Relaxed crystal structures

ZrTiTe4 (P2/m), relaxed in rev-vdW-DF2:
{"group": "P2/m", "cell": {"a": 6.675, "b": 3.842, "c": 6.593, "beta": 90.03}, "sites": [["Zr", "1a", 0, 0, 0], ["Ti", "1e", 0.5, 0.5, 0], ["Te", "2m", 0.3436, 0, 0.2628], ["Te", "2n", 0.1767, 0.5, 0.7272]]}

LiZr3Te6 (P-3m1), relaxed in rev-vdW-DF2:
{"group": "P-3m1", "cell": {"a": 3.962, "c": 20.449}, "sites": [["Li", "1a", 0, 0, 0], ["Zr", "1b", 0, 0, 0.5], ["Zr", "2c", 0, 0, 0.1761], ["Te", "2d", "1/3", "2/3", 0.0857], ["Te", "2d", "1/3", "2/3", 0.4122], ["Te", "2d", "1/3", "2/3", 0.7373]]}

LiZr3Te6 (P-31m), relaxed in rev-vdW-DF2:
{"group": "P-31m", "cell": {"a": 6.856, "c": 6.905}, "sites": [["Zr", "1a", 0, 0, 0], ["Zr", "2c", "1/3", "2/3", 0], ["Li", "1b", 0, 0, 0.5], ["Te", "6k", 0.3382, 0, 0.2619]]}

ZrSiTe (P4/nmm), relaxed in rev-vdW-DF2:
{"group": "P4/nmm", "origin": 2, "cell": {"a": 3.706, "c": 9.51}, "sites": [["Zr", "2c", 0.25, 0.25, 0.2234], ["Si", "2a", 0.75, 0.25, 0], ["Te", "2c", 0.25, 0.25, 0.6396]]}

Zr2SiAsPo2 (P-4m2), relaxed in rev-vdW-DF2:
{"group": "P-4m2", "cell": {"a": 3.784, "c": 10.33}, "sites": [["Zr", "2g", 0, 0.5, 0.1994], ["Si", "1a", 0, 0, 0], ["As", "1b", 0.5, 0.5, 0], ["Po", "2g", 0, 0.5, 0.6555]]}

ZrSiPo (P4/nmm), relaxed in rev-vdW-DF2:
{"group": "P4/nmm", "origin": 2, "cell": {"a": 3.726, "c": 10.331}, "sites": [["Zr", "2c", 0.25, 0.25, 0.2044], ["Si", "2a", 0.75, 0.25, 0], ["Po", "2c", 0.25, 0.25, 0.6515]]}

ZrNbTe4 (C2/m), relaxed in rev-vdW-DF2:
{"group": "C2/m", "cell": {"a": 14.945, "b": 3.785, "c": 6.566, "beta": 115.87}, "sites": [["Zr", "2a", 0, 0, 0], ["Nb", "2d", 0, 0.5, 0.5], ["Te", "4i", 0.1354, 0, 0.7957], ["Te", "4i", 0.3627, 0, 0.6908]]}
